Relaxed structures: amorphous Si61Y39 oxynitride with 57% N

A learned potential made each cell by melting and quenching, and DFT then relaxed it at 0 K.

A cell of the glass, with its volume free (N34O25Si26Y16), relaxed in r2SCAN+rVV10:
101
Lattice="10.9147 0 0 0 10.9147 0 0 0 10.9147" pbc="T T T"
N 5.168 10.356 0.144
N 9.548 0.423 0.392
Si 0.094 1.451 0.562
Y 5.149 1.791 0.557
Si 1.669 8.342 0.884
Si 7.938 4.633 1.185
O 9.27 5.537 1.193
Si 2.102 5.571 1.237
O 0.372 9.329 1.265
N 2.927 9.268 1.347
Si 4.87 4.652 1.351
N 7.144 1.337 1.465
N 6.454 5.445 1.506
Si 4.335 10.087 1.621
Si 8.526 0.242 1.732
N 3.775 5.92 1.787
N 1.296 6.965 1.873
N 3.635 0.694 1.965
O 0.572 1.466 2.102
Y 9.927 7.598 2.067
Y 6.768 7.999 2.249
O 1.798 4.273 2.277
N 4.486 3.287 2.471
O 8.151 3.659 2.577
N 8.376 9.637 2.576
O 5.21 9.376 2.805
Si 7.607 2.11 2.913
Y 1.489 10.598 2.94
Si 3.925 1.72 3.227
N 8.933 1.136 3.274
Si 2.998 3.866 3.386
Si 3.914 6.421 3.5
O 8.379 6.883 3.631
Si 1.272 7.186 3.681
O 5.465 6.934 3.816
N 0.373 8.619 3.84
Y 10.446 3.559 4.013
N 0.116 5.917 4.049
Y 6.86 5.005 4.085
N 2.885 7.622 4.101
Si 8.513 10.557 4.127
O 4.773 0.742 4.225
N 2.66 2.39 4.169
O 6.715 2.351 4.287
N 3.528 5.047 4.427
Si 9.508 6.253 4.813
Y 4.47 8.987 4.949
Si 6.069 1.029 5.192
N 8.818 4.775 5.238
N 9.728 10.305 5.244
N 7.123 10.64 5.153
Si 10.563 8.89 5.324
O 2.411 10.466 5.282
O 10.646 2.57 5.883
O 6.091 4.555 5.927
N 9.669 7.491 5.992
Y 3.043 1.806 6.457
Y 4.223 5.215 6.576
O 5.018 7.316 6.636
N 5.23 1.183 6.653
N 0.602 8.929 6.821
Si 1.985 9.882 6.763
O 3.351 9.02 7.11
Y 8.556 10.597 7.151
Y 7.76 4.53 7.331
Si 10.503 2.486 7.472
Si 10.511 7.648 7.481
O 7.639 1.839 7.656
N 2.165 0.18 7.926
O 3.661 3.476 7.884
Si 4.158 7.841 7.907
Si 6.164 1.123 8.075
O 1.162 2.601 8.066
N 10.238 0.922 8.287
O 9.583 3.578 8.267
O 3.084 6.62 8.304
O 5.715 4.796 8.431
N 0.297 6.455 8.388
O 9.314 8.612 8.449
N 6.782 10.545 8.732
Si 1.009 1.088 8.772
Si 4.792 3.58 9.096
N 8.12 6.146 9.058
N 5.516 2.063 9.303
Si 1.69 6.679 9.342
N 4.883 8.35 9.294
Si 8.513 7.632 9.695
Y 8.479 1.937 9.877
Si 6.102 9.464 9.89
Y 3.135 10.047 9.908
Y 10.217 4.995 10.014
Y 6.032 6.236 10.021
N 1.692 8.272 10.071
Y 10.582 9.71 10.108
N 1.241 0.679 10.393
N 1.633 5.468 10.542
N 7.223 8.345 10.613
O 7.862 3.83 10.715
N 4.63 4.137 10.697
O 9.781 7.697 10.737
O 10.454 2.849 10.844

A cell of the glass, with its volume free (N33O26Si25Y17), relaxed in r2SCAN+rVV10:
101
Lattice="10.8321 0 0 0 10.8321 0 0 0 10.8321" pbc="T T T"
Si 0.7 5.198 0.021
O 9.954 5.521 0.265
O 5.882 2.361 0.37
O 0.52 3.509 0.394
O 4.891 6.799 0.528
Y 4.99 8.998 0.641
Si 5.988 5.604 0.768
Y 8.236 10.674 1.03
Si 1.923 2.763 1.069
N 4.278 0.504 1.168
O 9.719 1.623 1.173
N 1.771 5.837 1.156
N 1.543 1.053 1.261
N 7.52 6.06 1.336
Si 8.299 7.549 1.544
Y 0.832 8.124 1.564
Y 9.213 3.904 1.662
N 2.83 9.222 1.947
Si 2.874 0.107 2.028
O 5.464 4.611 1.987
N 7.258 8.847 2.039
Si 0.021 0.842 2.132
O 9.648 7.497 2.448
N 10.367 10.087 2.353
O 7.245 1.235 2.469
Y 4.864 2.506 2.467
N 2.413 3.394 2.69
Si 1.648 5.051 2.702
N 0.028 4.66 3.024
O 5.366 7.801 3.497
N 3.062 0.847 3.602
N 0.286 1.805 3.585
Y 6.494 5.767 3.634
Si 6.698 8.727 3.618
O 8.374 4.704 3.729
N 2.15 6.2 3.874
Y 3.297 8.116 3.884
Si 7.151 0.935 4.049
Si 1.975 2.163 3.997
Si 9.879 4.919 4.314
Y 9.885 8.996 4.257
O 6.442 10.204 4.301
N 5.83 1.864 4.534
O 7.692 7.751 4.491
N 8.658 1.051 4.864
Si 10.12 2.022 4.943
N 5.376 4.599 5.011
O 10.239 6.418 5.031
Si 1.095 6.681 5.142
N 1.244 8.402 5.133
Y 4.332 0.244 5.547
Si 5.96 3.168 5.587
N 9.937 3.71 5.585
N 2.085 2.526 5.699
N 3.91 8.647 6.175
N 10.707 1.091 6.272
O 7.403 3.141 6.336
Si 9.173 0.325 6.434
Y 3.717 4.948 6.423
O 1.536 5.758 6.395
N 8.947 9.525 6.355
Si 2.195 8.976 6.492
Y 8.214 7.517 6.68
Si 1.489 1.275 6.792
O 4.864 2.726 6.815
N 2.371 10.67 6.826
Si 8.708 3.905 6.854
O 5.8 0.377 7.245
O 8.243 5.403 7.262
Y 0.841 4.057 7.503
Si 4.66 8.005 7.718
O 6.355 8.238 7.673
O 8.55 1.022 7.76
N 4.292 6.389 7.925
N 1.631 8.301 7.901
Si 5.368 1.726 8.005
O 9.61 3.545 8.186
O 3.045 3.855 8.273
N 1.417 1.81 8.536
Y 7.34 10.143 8.465
N 9.72 7.516 8.581
O 6.582 2.471 8.763
Si 0.644 7.338 8.848
O 4.174 8.899 9.136
N 4.193 1.357 9.195
Si 2.879 2.522 9.248
Y 2.244 10.018 9.184
N 1.101 5.695 9.26
Y 9.897 1.719 9.514
Y 8.431 5.778 9.625
Y 3.596 5.548 9.827
Si 9.804 8.772 9.829
N 9.356 10.376 9.812
Si 6.693 3.311 10.14
N 6.111 4.869 10.076
N 0.622 8.458 10.258
N 6.335 10.591 10.417
O 8.285 3.344 10.48
Si 5.161 0.94 10.658
N 3.048 3.216 10.772
O 8.633 8.032 10.819

A cell of the glass, with its volume free (N34O25Si26Y16), relaxed in r2SCAN+rVV10:
101
Lattice="10.9603 0 0 0 10.9603 0 0 0 10.9603" pbc="T T T"
Si 6.063 6.289 0.1
Y 3.76 3.552 0.256
O 4.847 10.022 0.433
Si 4.016 8.531 0.463
O 4.929 5.392 0.735
Si 9.662 8.671 0.748
N 0.279 9.308 0.67
O 9.491 4.752 0.958
O 7.399 6.334 0.998
Si 5.163 0.557 1.175
Y 8.966 2.569 1.218
O 2.025 2.624 1.286
O 6.809 0.411 1.35
Y 0.593 0.661 1.469
O 9.935 7.175 1.493
N 8.319 9.256 1.542
Y 1.306 7.033 1.606
Si 8.827 5.992 1.75
N 3.547 7.901 1.944
O 9.323 0.611 2.119
N 4.007 0.543 2.392
Si 7.979 10.631 2.439
N 4.64 3.362 2.478
N 7.537 3.259 2.669
Si 1.558 3.397 2.678
N 2.072 5.047 2.693
Y 4.239 5.742 2.807
N 10.924 2.778 2.887
O 1.394 10.49 3.217
Si 3.983 1.986 3.298
Si 6.037 3.161 3.409
Y 3.432 9.607 3.426
N 8.642 5.839 3.475
Si 8.071 4.239 3.937
N 7.175 10.437 3.859
N 2.525 2.583 3.969
O 1.067 7.313 3.953
N 5.405 1.811 4.369
Si 10.421 2.47 4.506
N 6.447 4.404 4.577
Si 0.852 10.884 4.691
Si 8.426 6.979 4.788
Si 6.191 0.268 4.913
O 9.08 3.402 4.895
N 10.471 0.838 5.005
N 4.207 6.136 5.01
Y 2.085 5.378 5.136
N 4.706 10.209 5.243
Si 0.385 7.81 5.331
N 6.908 7.02 5.436
Si 5.773 5.689 5.516
O 0.681 9.429 5.511
Si 2.121 2.343 5.626
N 9.687 7.603 5.633
N 2.175 0.556 5.678
N 0.581 3.241 5.659
Si 3.566 10.786 6.411
N 6.801 0.656 6.461
O 1.237 6.985 6.492
Y 5.362 2.676 6.609
N 3.09 3.362 6.626
Y 5.71 8.611 6.591
N 5.893 5.008 7.088
Si 0.087 3.125 7.322
Y 10.895 10.761 7.327
O 4.098 0.983 7.423
O 3.382 9.531 7.454
O 7.505 9.203 7.826
N 0.8 1.692 7.903
Si 7.461 10.929 7.852
N 9.536 3.229 8.031
O 1.032 4.378 8.046
O 4.687 7.323 8.044
Si 2.65 3.88 8.191
Y 9.447 7.887 8.195
Si 5.006 5.75 8.322
N 9.03 0.407 8.435
Y 7.691 4.357 8.476
Y 2.329 7.388 8.512
O 5.835 2.93 8.708
N 0.507 8.946 8.703
N 3.558 5.101 8.887
O 9.212 5.906 8.872
N 6.362 0.193 9.187
Si 9.291 1.93 9.191
Y 3.877 10.893 9.347
O 2.437 2.794 9.501
O 6.249 5.778 9.531
Si 1.117 1.695 9.562
Si 6.331 1.801 9.791
Y 10.702 4.818 9.994
N 7.904 2.458 10.11
N 1.698 0.254 10.215
O 8.968 8.384 10.237
Si 1.193 9.528 10.175
N 2.831 8.789 10.258
N 10.63 2.184 10.383
O 1.208 6.238 10.496
Y 7.116 9.521 10.605
N 4.993 1.695 10.89
O 5.484 7.815 10.88

A cell of the glass, with its volume free (N32O24Si24Y16), relaxed in r2SCAN+rVV10:
96
Lattice="10.5186 0 0 0 10.5186 0 0 0 10.5186" pbc="T T T"
O 9.695 6.994 0.045
N 10.494 1.865 0.131
Si 5.504 5.987 0.143
Y 5.565 8.869 0.164
N 5.664 4.321 0.402
O 7.001 6.552 0.523
O 7.54 2.58 0.613
Si 0.489 3.406 0.606
Y 3.43 4.162 0.552
Y 1.997 0.76 0.674
Y 1.175 7.774 0.825
O 6.153 0.345 0.958
N 4.162 6.619 1.01
Y 8.482 0.714 1.126
O 3.898 2.09 1.164
O 9.849 4.297 1.302
O 3.512 9.719 1.566
O 1.628 3.175 1.839
Y 8.307 7.366 2.219
O 6.161 8.325 2.204
N 0.995 9.733 2.214
Y 7.025 3.626 2.625
N 0.175 6.53 2.584
Y 4.813 0.638 2.676
Si 3.784 6.555 2.685
O 3.079 5.018 2.781
Si 2.523 9.337 2.83
Si 9.91 5.039 2.864
N 2.487 7.654 2.906
N 8.837 9.839 2.92
O 8.672 2.148 3.107
N 8.3 5.314 3.17
Si 2.098 3.784 3.402
Si 10.461 9.817 3.586
O 5.739 2.216 3.696
Si 5.99 8.253 3.818
Si 1.082 7.11 3.913
N 0.529 4.209 3.994
N 4.894 6.928 4.031
Si 7.692 9.862 4.216
O 3.002 10.092 4.188
O 5.554 4.48 4.349
N 5.931 9.933 4.291
N 0.238 0.76 4.428
N 3.091 2.814 4.365
N 7.6 8.103 4.414
Si 9.351 1.686 4.539
N 0.306 8.469 4.64
Si 4.776 3.01 4.76
O 8.113 0.648 5.209
N 1.965 6.41 5.167
Si 5.271 5.815 5.292
Si 0.023 4.191 5.697
N 9.54 2.836 5.787
Y 1.817 1.368 5.866
Y 2.391 8.586 5.929
Y 8.701 7.466 6.205
N 5.262 2.535 6.306
O 9.833 5.547 6.274
O 6.556 6.226 6.289
N 4.182 5.097 6.406
Si 2.553 5.637 6.508
Y 5.646 10.217 6.585
O 4.512 8.049 6.656
O 3.623 0.291 6.861
N 1.475 4.26 6.879
Y 7.589 2.523 7.032
O 7.573 9.173 7.202
Si 4.804 3.77 7.423
N 1.517 9.951 7.511
N 2.464 6.734 7.87
Si 6.57 5.881 7.955
O 1.049 2.104 8.148
N 6.381 4.179 8.104
Si 4.015 7.514 8.172
N 9.983 8.1 8.191
Y 0.233 5.928 8.317
Si 3.029 10.259 8.329
N 6.725 0.863 8.393
Si 1.968 3.483 8.408
N 9.515 0.342 8.479
N 8.123 6.326 8.491
Si 0.233 9.574 8.52
Si 7.888 10.153 8.513
N 3.641 3.485 8.647
O 9.124 3.149 8.669
Si 10.113 1.87 8.965
N 5.32 6.617 8.958
N 3.9 8.971 9.032
O 3.195 0.899 9.438
Si 8.734 7.697 9.371
N 1.281 4.25 9.844
N 7.863 9.087 9.903
O 0.884 9.545 10.048
Y 5.512 2.001 10.057
Y 7.94 4.47 10.15

A cell of the glass, with its volume free (N34O25Si26Y16), relaxed in r2SCAN+rVV10:
101
Lattice="10.8926 0 0 0 10.8926 0 0 0 10.8926" pbc="T T T"
Si 1.599 1.337 0.39
N 7.339 5.07 0.497
N 8.765 9.221 0.481
O 0.431 2.464 0.69
O 2.841 4.47 0.713
N 0.582 8.761 0.922
N 4.33 0.409 1.017
Si 4.862 7.381 0.985
N 5.821 8.83 1.003
N 9.631 6.464 1.066
N 3.402 8.357 1.101
Si 9.62 2.369 1.185
Y 0.579 4.917 1.247
Si 9.79 8.166 1.358
Si 4.441 9.691 1.551
Si 8.461 5.327 1.764
Si 1.911 8.08 1.828
O 1.876 0.708 1.922
N 9.459 3.9 1.97
O 5.092 6.429 2.343
Y 7.469 9.671 2.305
N 1.614 6.518 2.402
Si 3.514 0.868 2.495
N 9.469 1.258 2.565
O 6.705 0.888 2.756
Y 3.373 4.794 2.908
N 9.492 8.703 2.948
Y 0.074 10.346 3.142
N 7.775 5.908 3.216
N 4.125 10.285 3.157
Si 8.008 1.5 3.396
Si 6.143 5.729 3.508
N 1.941 8.777 3.47
N 3.528 2.166 3.572
O 5.495 4.222 3.561
N 1.389 3.956 3.732
Y 10.152 3.131 4.126
Si 1.598 7.15 4.05
Si 3.238 9.499 4.356
Si 2.152 2.644 4.52
O 7.017 9.139 4.466
Y 8.961 7.311 4.665
N 2.925 6.299 4.764
N 7.97 2.183 4.893
Y 5.49 2.386 4.924
O 5.705 6.413 4.918
N 0.862 1.685 5.06
N 0.311 7.138 5.125
N 4.313 8.611 5.332
O 10.756 10.156 5.289
O 2.538 10.604 5.301
O 9.828 4.617 5.585
Si 4.28 6.867 5.641
Si 5.813 9.47 5.554
O 5.828 0.251 5.714
Si 1.075 0.225 5.865
Y 1.095 5.128 5.863
O 2.939 3.296 5.974
O 5.721 3.815 6.607
Y 7.959 0.154 6.655
O 7.911 6.525 6.701
O 8.989 8.817 6.69
Y 8.117 4.251 6.854
Y 0.25 8.49 7.088
N 6.406 9.048 7.087
N 4.28 6.272 7.261
Si 7.699 7.985 7.378
N 1.018 10.677 7.492
Si 2.622 3.112 7.642
O 8.305 2.097 7.768
Si 5.101 4.836 7.767
O 0.745 6.288 7.766
O 2.86 1.543 7.888
N 1.039 3.58 7.898
Si 2.259 0.157 8.585
Si 0.299 4.925 8.646
N 3.691 4.061 8.695
N 9.581 4.447 8.738
Y 10.207 2.091 8.871
N 6.469 4.863 8.852
O 8.044 10.574 8.936
N 7.786 7.996 9.074
Y 2.864 6.58 9.159
O 1.746 8.446 9.237
Y 5.851 9.564 9.217
N 3.688 10.393 9.239
O 10.291 9.069 9.266
O 5.686 1.007 9.691
Y 7.107 2.596 9.716
Si 8.705 9.295 9.721
Y 8.606 6.083 9.849
O 1.006 5.417 10.041
N 1.148 0.173 10.099
Si 0.771 9.341 10.187
Si 4.179 0.781 10.263
Si 3.59 3.625 10.435
N 2.975 2.05 10.537
Si 5.945 5.158 10.474
N 4.821 6.441 10.494
N 8.913 1.98 10.656
O 5.183 3.677 10.869

A cell of the glass, with its volume free (N33O26Si25Y17), relaxed in r2SCAN+rVV10:
101
Lattice="10.913 0 0 0 10.913 0 0 0 10.913" pbc="T T T"
Si 8.513 9.355 0.003
Si 1.827 2.164 0.127
N 1.293 3.768 0.209
N 3.501 2.094 0.467
Si 6.705 2.285 0.574
O 5.717 3.699 0.626
O 7.883 5.299 0.616
N 4.734 7.284 0.726
Si 4.359 0.588 0.917
N 2.207 8.282 0.931
N 6.002 0.861 1.018
Y 3.474 4.356 1.037
Si 7.779 6.817 1.25
O 1.198 1.356 1.463
Y 10.458 5.128 1.614
O 8.453 9.795 1.562
N 7.844 2.476 1.824
O 9.296 6.965 1.908
N 1.732 6.053 2.319
Si 5.06 7.318 2.366
Si 2.203 7.729 2.53
O 4.022 10.843 2.454
Y 6.499 4.467 2.571
N 6.647 6.825 2.598
O 10.432 2.881 2.695
Y 7.336 0.268 2.841
Si 0.944 2.093 2.908
Si 8.833 2.879 3.067
O 4.339 4.591 3.066
Y 9.85 8.728 3.098
O 8.547 4.462 3.345
N 1.246 8.851 3.429
N 3.801 7.57 3.518
N 2.007 3.351 3.591
O 0.593 0.787 3.808
Si 1.492 5.268 3.779
N 4.843 2.089 3.906
Si 4.388 0.437 4.013
Si 3.755 3.347 3.976
O 10.811 5.212 3.976
O 9.061 10.439 3.97
Si 1.487 10.294 4.261
O 8.394 1.996 4.361
N 2.916 0.153 4.823
N 5.824 10.748 4.802
N 9.52 7.763 5.101
Y 8.817 5.618 5.2
N 2.156 5.919 5.199
O 6.472 4.298 5.252
Si 3.489 7.036 5.267
O 3.809 3.858 5.557
Y 9.792 0.535 5.679
Y 6.504 2.097 5.673
N 0.817 10.119 5.833
N 4.913 6.355 6.071
Si 5.17 4.637 6.221
Y 0.623 7.907 6.237
O 10.146 4.207 6.339
Si 2.135 0.238 6.407
Y 1.39 3.871 6.374
Si 8.625 8.478 6.389
Si 6.23 10.214 6.428
O 7.471 7.212 6.484
N 7.964 10.07 6.511
N 2.894 7.88 6.664
N 1.351 1.709 6.889
O 8.371 2.404 7.026
Si 5.956 7.367 7.102
O 5.994 0.727 7.391
N 5.58 8.959 7.359
N 3.165 10.58 7.603
Si 9.292 3.652 7.656
N 9.691 8.261 7.722
N 5.066 4.106 7.816
Si 2.786 8.982 7.969
N 10.201 0.203 8.136
Y 3.558 5.995 8.158
O 1.57 4.839 8.333
N 8.492 4.939 8.331
Si 0.43 1.463 8.37
Y 7.989 0.791 8.561
O 10.42 2.845 8.566
O 5.833 6.691 8.619
N 1.211 8.943 8.613
Si 10.496 9.481 8.649
Y 3.932 1.166 8.975
O 3.54 8.09 9.287
Y 9.242 6.773 9.392
Y 6.609 4.587 9.45
N 1.514 1.265 9.658
O 7.226 2.413 9.928
Y 5.691 8.829 9.864
Si 1.347 5.032 9.982
O 7.468 10.209 9.969
N 2.845 5.824 10.322
N 10.096 9.319 10.323
O 0.022 5.893 10.379
N 4.002 10.467 10.505
Y 1.494 10.004 10.722
N 7.688 7.833 10.806
Si 3.217 7.394 10.864
